Relaxed surfaces of KSmGeSe4 (P21)

Miller indices refer to the conventional cell with roughly a = 6.8 Å, b = 7.0 Å, c = 9.0 Å, beta = 108.2°. A slab's termination, or an adsorbate's site, needn't be the most stable one. Unless it was free, the lattice is the bulk crystal's, which may come from another functional.

A (100) slab (4 Ge, 4 K, 16 Se and 4 Sm atoms), relaxed in r2SCAN+rVV10:
28
Lattice="6.9989 0 0 0 8.8392 0 0 0 27.571" pbc="T T F"
Se 2.077 8.4 7.509
Se 3.081 3.3 8.165
K 6.67 3.237 8.436
Ge 2.972 1.188 8.955
Sm 0.348 7.878 9.613
Se 5.104 0.782 10.07
Se 5.375 5.747 10.318
Se 2.003 5.825 10.719
Se 1.726 0.981 11.045
K 3.785 3.362 12.012
Ge 0.031 5.662 12.013
Sm 3.765 7.798 12.017
Se 6.982 3.782 13.336
Se 6.554 7.607 13.267
Se 3.482 0.877 14.235
Se 3.055 5.891 14.304
K 0.285 1.298 15.559
Sm 0.266 5.7 15.554
Ge 3.53 7.836 15.558
Se 5.225 3.679 16.526
Se 5.502 7.673 16.852
Se 1.876 7.751 17.253
Se 1.605 3.877 17.501
Sm 3.848 5.621 17.958
Ge 6.471 3.472 18.616
K 3.17 1.422 19.135
Se 6.58 1.36 19.406
Se 5.577 5.098 20.062

A (100) slab (4 Ge, 4 K, 16 Se and 4 Sm atoms), relaxed in r2SCAN+rVV10 with the first 10 atoms held:
28
Lattice="6.9989 0 0 0 8.8392 0 0 0 28.9196" pbc="T T F"
K 0.028 1.273 12.84
Sm 0.064 5.714 12.971
Ge 3.332 7.755 13.042
Se 5.138 3.746 14.234
Se 5.256 7.62 14.393
Se 1.756 3.788 14.526
Se 1.639 7.662 14.685
Ge 6.831 3.653 15.877
Sm 3.563 5.694 15.949
K 3.527 1.296 16.08
Se 5.114 5.596 7.944
Se 1.851 6.128 8
Ge 6.974 5.752 9.302
K 3.234 3.383 9.486
Sm 3.73 7.299 9.738
Se 0.043 3.851 10.72
Se 6.509 7.586 10.779
Se 3.269 0.736 11.575
Se 2.986 5.699 11.896
Se 6.486 5.71 17.023
Se 6.768 1.833 17.345
Se 3.01 3.822 18.141
Se 3.543 7.558 18.2
Sm 0.23 4.11 19.182
K 6.734 8.026 19.434
Ge 3.474 5.656 19.618
Se 5.35 5.28 20.92
Se 1.615 5.812 20.975

A (100) slab (6 Ge, 6 K, 24 Se and 6 Sm atoms), relaxed in r2SCAN+rVV10 with the first 18 atoms held:
42
Lattice="6.9989 0 0 0 8.8392 0 0 0 35.3741" pbc="T T F"
Se 5.138 3.746 14.234
Se 5.256 7.62 14.393
Se 1.756 3.788 14.526
Se 1.639 7.662 14.685
Ge 6.831 3.653 15.877
Sm 3.563 5.694 15.949
K 3.527 1.296 16.08
Se 6.8 1.728 17.171
Se 6.393 5.521 17.238
Se 2.894 3.797 18.136
Se 3.301 7.59 18.203
K 0.028 8.022 19.294
Sm 0.064 3.624 19.425
Ge 3.332 5.665 19.497
Se 5.138 1.656 20.689
Se 5.256 5.53 20.848
Se 1.756 1.698 20.981
Se 1.639 5.572 21.14
Se 5.101 5.606 7.927
Se 1.849 6.138 7.985
Ge 6.967 5.753 9.273
K 3.251 3.383 9.484
Sm 3.721 7.305 9.734
Se 0.046 3.834 10.674
Se 6.505 7.573 10.768
Se 3.277 0.728 11.589
Se 2.989 5.695 11.884
K 0.009 1.277 12.782
Sm 0.061 5.672 12.93
Ge 3.336 7.741 13.058
Ge 6.835 1.577 22.316
Sm 3.561 3.646 22.444
K 3.509 8.041 22.592
Se 6.489 3.623 23.49
Se 6.776 8.59 23.785
Se 3.006 1.745 24.606
Se 3.545 5.484 24.7
Sm 0.222 2.013 25.64
K 6.75 5.935 25.89
Ge 3.468 3.565 26.101
Se 5.348 3.18 27.389
Se 1.602 3.712 27.447
